Relaxed structures: Im-3m V(110) on F-43m ZnSe(100)

15 cells of V(110) on 6 of ZnSe(100), with [1-1-5] along [01-1]; the film is strained by +3.8% and −2.1% in the plane and −0.9% along its normal. The learned potential PET-MAD placed the film on the substrate, for up to three pairs of terminations. DFT then relaxed up to 6 Å on each side of the interface, with the rest of the substrate held and the rest of the film rigid, and the same atoms of each slab alone.

The interface (Se42V90Zn42), relaxed in r2SCAN+rVV10:
174
Lattice="0 7.9828 0 -11.9743 -3.9914 0 0 0 43.2" pbc="T T F"
Zn -9.984 -1.989 6.942
Zn -5.993 2.002 6.942
Zn -2.001 5.994 6.942
Se -7.745 -1.995 7.061
Se -11.737 1.996 7.061
Se -8.229 1.996 7.066
Se -3.754 1.996 7.061
Se -0.247 1.997 7.066
Se -4.238 5.988 7.066
Zn -7.986 -0.001 8.528
Zn -3.996 0.002 8.529
Zn -0.004 -0.001 8.528
Zn -7.988 3.993 8.529
Zn -3.995 3.991 8.528
Zn -0.005 3.993 8.529
Se -9.983 -0.011 9.957
Se -5.991 0.011 9.958
Se -2.001 -0.011 9.957
Se -9.983 4.002 9.958
Se -5.992 3.98 9.957
Se -2 4.002 9.958
Zn -9.979 -1.996 11.369
Zn -5.987 -1.996 11.369
Zn -9.979 1.996 11.369
Zn -5.987 1.996 11.369
Zn -1.996 1.996 11.369
Zn -1.996 5.987 11.369
Se -7.983 -1.996 12.78
Se -7.983 1.996 12.78
Se -3.991 1.996 12.78
Se 0 1.996 12.78
Se -3.991 5.987 12.78
Se 0 5.987 12.78
Zn -7.983 0 14.191
Zn -3.991 0 14.191
Zn 0 0 14.191
Zn -7.983 3.991 14.191
Zn -3.991 3.991 14.191
Zn 0 3.991 14.191
Se -9.979 0 15.603
Se -5.987 0 15.603
Se -1.996 0 15.603
Se -9.979 3.991 15.603
Se -5.987 3.991 15.603
Se -1.996 3.991 15.603
Zn -9.979 -1.996 17.014
Zn -5.987 -1.996 17.014
Zn -9.979 1.996 17.014
Zn -5.987 1.996 17.014
Zn -1.996 1.996 17.014
Zn -1.996 5.987 17.014
Se -7.983 -1.996 18.425
Se -7.983 1.996 18.425
Se -3.991 1.996 18.425
Se 0 1.996 18.425
Se -3.991 5.987 18.425
Se 0 5.987 18.425
Zn -8.027 0.007 19.818
Zn -3.918 0.003 19.798
Zn -8.031 3.99 19.781
Zn -3.921 3.988 19.81
Zn -0.027 0 19.923
Zn -0.02 3.99 19.865
Se -5.958 -0.128 21.124
Se -6.001 4.058 21.11
Se -2.07 0.134 21.345
Se -9.983 0.297 21.275
Se -2.016 3.768 21.318
Se -9.905 3.891 21.296
Zn -9.754 -1.871 22.154
Zn -6.043 1.965 22.196
Zn -2.173 5.92 22.301
Zn -5.976 5.938 22.659
Zn -9.566 3.548 23.846
Zn -9.94 0.916 23.851
Zn -2.398 3.083 23.935
Se -11.306 -2.28 24.019
Se -7.95 -1.745 24.01
Zn -2.357 0.535 23.985
Se -7.609 1.631 24.07
Zn -0.224 4.056 24.119
Se -4.046 5.672 24.1
Se -4.701 2.305 24.196
Se -0.621 6.571 24.165
V -6.101 -2.017 25.863
V -10.175 -0.82 25.884
V -7.742 -0.029 25.904
V -5.402 0.86 26.048
V -9.223 2.22 26.019
V -0.701 2.471 26.019
V -6.873 3.064 25.962
V -4.504 3.979 26
V -10.944 4.246 25.98
V -2.108 4.791 25.961
V -8.518 4.973 26.021
V -3.771 -1.034 26.133
V -11.552 1.395 26.141
V -3.032 1.716 26.124
V -1.414 -0.363 26.264
V -10.498 -2.189 27.984
V -8.129 -1.42 28.015
V -9.661 0.673 28.036
V -7.34 1.555 28.046
V -0.124 3.934 28.043
V -6.534 4.488 28.037
V -5.798 -0.572 28.076
V -0.948 1.081 28.129
V -4.996 2.389 28.097
V -11.291 2.858 28.1
V -2.602 3.246 28.065
V -8.915 3.648 28.071
V -4.184 5.34 28.093
V -1.768 6.087 28.106
V -3.398 0.318 28.185
V -10.908 -3.634 30.128
V -6.182 -2.033 30.14
V -10.122 -0.728 30.131
V -7.763 0.08 30.131
V -9.324 2.198 30.148
V -0.537 2.497 30.126
V -2.148 4.625 30.145
V -8.546 5.13 30.138
V -3.781 -1.22 30.177
V -1.353 -0.436 30.176
V -5.402 0.901 30.178
V -11.707 1.397 30.163
V -2.976 1.737 30.187
V -6.952 3.029 30.166
V -4.578 3.844 30.155
V -10.542 -2.173 32.205
V -8.147 -1.375 32.205
V -5.752 -0.577 32.205
V -3.357 0.222 32.205
V -9.743 0.754 32.205
V -0.962 1.02 32.205
V -7.349 1.552 32.205
V -4.954 2.35 32.205
V -11.34 2.883 32.205
V -2.559 3.149 32.205
V -8.945 3.681 32.205
V -0.164 3.947 32.205
V -6.55 4.479 32.205
V -4.156 5.277 32.205
V -1.761 6.076 32.205
V -10.939 -3.642 34.324
V -8.544 -2.844 34.324
V -6.149 -2.046 34.324
V -3.754 -1.247 34.324
V -10.14 -0.715 34.324
V -1.359 -0.449 34.324
V -7.745 0.083 34.324
V -5.351 0.881 34.324
V -11.737 1.413 34.324
V -2.956 1.68 34.324
V -9.342 2.212 34.324
V -0.561 2.478 34.324
V -6.947 3.01 34.324
V -4.552 3.808 34.324
V -2.158 4.607 34.324
V -10.537 -2.182 36.266
V -8.142 -1.383 36.266
V -5.748 -0.585 36.266
V -3.353 0.213 36.266
V -9.739 0.745 36.266
V -0.958 1.011 36.266
V -7.344 1.544 36.266
V -4.949 2.342 36.266
V -11.336 2.874 36.266
V -2.554 3.14 36.266
V -8.941 3.672 36.266
V -0.16 3.938 36.266
V -6.546 4.471 36.266
V -4.151 5.269 36.266
V -1.756 6.067 36.266

The strained slab of Im-3m V(110) alone (V90), relaxed in r2SCAN+rVV10:
90
Lattice="0 7.9828 0 -11.9743 -3.9914 0 0 0 24" pbc="T T F"
V -10.944 -3.619 6.937
V -8.549 -2.821 6.937
V -6.154 -2.022 6.937
V -3.76 -1.224 6.937
V -10.146 -0.692 6.937
V -1.365 -0.426 6.937
V -7.751 0.106 6.937
V -5.356 0.904 6.937
V -11.742 1.437 6.937
V -2.961 1.703 6.937
V -9.348 2.235 6.937
V -0.566 2.501 6.937
V -6.953 3.033 6.937
V -4.558 3.832 6.937
V -2.163 4.63 6.937
V -10.545 -2.155 8.896
V -8.15 -1.357 8.896
V -5.755 -0.558 8.896
V -3.361 0.24 8.896
V -9.747 0.772 8.896
V -0.966 1.038 8.896
V -7.352 1.57 8.896
V -4.957 2.369 8.896
V -11.343 2.901 8.896
V -2.562 3.167 8.896
V -8.949 3.699 8.896
V -0.167 3.965 8.896
V -6.554 4.497 8.896
V -4.159 5.296 8.896
V -1.764 6.094 8.896
V -10.944 -3.618 11.01
V -8.55 -2.82 11.01
V -6.155 -2.022 11.01
V -3.76 -1.223 11.01
V -10.146 -0.691 11.01
V -1.365 -0.425 11.01
V -7.751 0.107 11.01
V -5.356 0.905 11.01
V -11.743 1.437 11.01
V -2.962 1.704 11.01
V -9.348 2.236 11.01
V -0.567 2.502 11.01
V -6.953 3.034 11.01
V -4.558 3.832 11.01
V -2.163 4.631 11.01
V -10.545 -2.156 13.032
V -8.15 -1.358 13.032
V -5.755 -0.56 13.032
V -3.361 0.239 13.032
V -9.747 0.771 13.032
V -0.966 1.037 13.032
V -7.352 1.569 13.032
V -4.957 2.367 13.032
V -11.343 2.9 13.032
V -2.562 3.166 13.032
V -8.948 3.698 13.032
V -0.167 3.964 13.032
V -6.554 4.496 13.032
V -4.159 5.295 13.032
V -1.764 6.093 13.032
V -10.942 -3.625 15.151
V -8.547 -2.827 15.151
V -6.152 -2.029 15.151
V -3.757 -1.23 15.151
V -10.144 -0.698 15.151
V -1.363 -0.432 15.151
V -7.749 0.1 15.151
V -5.354 0.898 15.151
V -11.74 1.431 15.151
V -2.959 1.697 15.151
V -9.345 2.229 15.151
V -0.564 2.495 15.151
V -6.95 3.027 15.151
V -4.556 3.825 15.151
V -2.161 4.624 15.151
V -10.54 -2.165 17.093
V -8.146 -1.367 17.093
V -5.751 -0.568 17.093
V -3.356 0.23 17.093
V -9.742 0.762 17.093
V -0.961 1.028 17.093
V -7.347 1.561 17.093
V -4.952 2.359 17.093
V -11.339 2.891 17.093
V -2.558 3.157 17.093
V -8.944 3.689 17.093
V -0.163 3.955 17.093
V -6.549 4.488 17.093
V -4.154 5.286 17.093
V -1.759 6.084 17.093

The interface (Se42V90Zn42), relaxed in r2SCAN+rVV10:
174
Lattice="0 7.9828 0 -11.9743 -3.9914 0 0 0 44.8" pbc="T T F"
Se -7.993 1.993 6.753
Se -0.01 1.993 6.753
Se -4.001 5.985 6.753
Zn -3.992 -0.492 8.475
Zn -7.986 0.492 8.479
Zn -0.003 0.492 8.479
Zn -7.983 3.499 8.475
Zn -0.001 3.499 8.475
Zn -3.995 4.484 8.479
Se -9.984 0.002 9.799
Se -5.989 0.002 9.796
Se -2.001 0.002 9.799
Se -9.98 3.993 9.796
Se -5.992 3.994 9.799
Se -1.997 3.993 9.796
Zn -9.957 -1.994 11.226
Zn -6.007 -1.992 11.228
Zn -9.999 1.999 11.228
Zn -5.965 1.998 11.226
Zn -2.016 1.999 11.228
Zn -1.974 5.989 11.226
Se -7.983 -1.996 12.632
Se -7.983 1.996 12.632
Se -3.991 1.996 12.632
Se 0 1.996 12.632
Se -3.991 5.987 12.632
Se 0 5.987 12.632
Zn -7.983 0 14.044
Zn -3.991 0 14.044
Zn 0 0 14.044
Zn -7.983 3.991 14.044
Zn -3.991 3.991 14.044
Zn 0 3.991 14.044
Se -9.979 0 15.455
Se -5.987 0 15.455
Se -1.996 0 15.455
Se -9.979 3.991 15.455
Se -5.987 3.991 15.455
Se -1.996 3.991 15.455
Zn -9.979 -1.996 16.866
Zn -5.987 -1.996 16.866
Zn -9.979 1.996 16.866
Zn -5.987 1.996 16.866
Zn -1.996 1.996 16.866
Zn -1.996 5.987 16.866
Se -7.983 -1.996 18.277
Se -7.983 1.996 18.277
Se -3.991 1.996 18.277
Se 0 1.996 18.277
Se -3.991 5.987 18.277
Se 0 5.987 18.277
Zn -7.983 0 19.688
Zn -3.991 0 19.688
Zn 0 0 19.688
Zn -7.983 3.991 19.688
Zn -3.991 3.991 19.688
Zn 0 3.991 19.688
Se -9.977 4.021 21.022
Se -9.981 -0.036 21.119
Se -5.979 0.021 21.088
Se -2.007 0.008 21.127
Se -5.984 3.943 21.13
Se -2.003 4.002 21.075
Zn -5.978 -1.97 22.45
Zn -9.954 2.065 22.392
Zn -9.998 -2.073 22.533
Zn -2.056 2.055 22.506
Zn -1.947 5.955 22.517
Zn -5.995 1.939 22.603
Se -11.873 2.002 23.845
Se -7.931 -2.191 23.867
Se -8.091 1.865 23.916
Se -0.078 1.927 23.913
Se -3.997 5.958 23.908
Se -3.974 1.988 24.043
Zn -8.593 -0.329 25.334
Zn -11.263 -0.153 25.29
Zn -0.527 -0.153 25.447
Zn -3.691 -0.143 25.488
Zn -7.43 3.716 25.457
Zn -4.329 4.03 25.467
Se -6.257 0.338 26.094
Se -10.021 4.57 26.076
Se -1.623 4.717 26.122
V -9.887 -1.598 27.695
V -9.218 1.103 27.671
V -0.28 1.338 27.74
V -4.32 2.501 27.726
V -5.91 4.698 27.72
V -3.544 5.469 27.748
V -7.461 -1.044 27.823
V -2.563 0.474 27.836
V -6.686 2.006 27.805
V -1.146 6.433 27.806
V -4.858 -0.402 27.929
V -11.581 0.38 27.872
V -10.782 3.176 27.884
V -8.312 4.112 27.901
V -2.023 3.249 27.953
V -10.328 -3.276 29.846
V -7.941 -2.486 29.815
V -5.527 -1.798 29.813
V -11.909 -1.2 29.824
V -9.512 -0.326 29.781
V -7.12 0.401 29.785
V -4.715 1.152 29.832
V -8.715 2.537 29.784
V -6.312 3.322 29.805
V -3.957 4.052 29.819
V -3.118 -1.004 29.881
V -0.719 -0.147 29.901
V -11.116 1.73 29.877
V -2.336 1.933 29.926
V -1.58 4.881 29.903
V -9.915 -1.857 31.919
V -7.54 -1.081 31.905
V -5.157 -0.299 31.949
V -11.509 0.24 31.933
V -9.107 1.057 31.909
V -0.309 1.316 31.942
V -6.749 1.833 31.916
V -4.379 2.631 31.928
V -10.703 3.168 31.933
V -8.335 3.986 31.928
V -5.952 4.761 31.919
V -3.565 5.547 31.948
V -2.747 0.507 31.95
V -1.961 3.426 31.956
V -1.146 6.356 31.954
V -10.325 -3.353 33.976
V -7.93 -2.555 33.976
V -5.535 -1.757 33.976
V -11.921 -1.225 33.976
V -3.14 -0.959 33.976
V -9.526 -0.426 33.976
V -0.745 -0.16 33.976
V -7.131 0.372 33.976
V -4.737 1.17 33.976
V -11.123 1.702 33.976
V -2.342 1.969 33.976
V -8.728 2.501 33.976
V -6.333 3.299 33.976
V -3.938 4.097 33.976
V -1.544 4.896 33.976
V -9.923 -1.895 36.094
V -7.528 -1.097 36.094
V -5.134 -0.299 36.094
V -11.52 0.233 36.094
V -2.739 0.499 36.094
V -9.125 1.032 36.094
V -0.344 1.298 36.094
V -6.73 1.83 36.094
V -4.335 2.628 36.094
V -10.722 3.16 36.094
V -1.94 3.426 36.094
V -8.327 3.959 36.094
V -5.932 4.757 36.094
V -3.537 5.555 36.094
V -1.142 6.354 36.094
V -10.32 -3.362 38.037
V -7.925 -2.564 38.037
V -5.53 -1.765 38.037
V -11.917 -1.233 38.037
V -3.136 -0.967 38.037
V -9.522 -0.435 38.037
V -0.741 -0.169 38.037
V -7.127 0.363 38.037
V -4.732 1.162 38.037
V -11.118 1.694 38.037
V -2.337 1.96 38.037
V -8.723 2.492 38.037
V -6.329 3.29 38.037
V -3.934 4.089 38.037
V -1.539 4.887 38.037
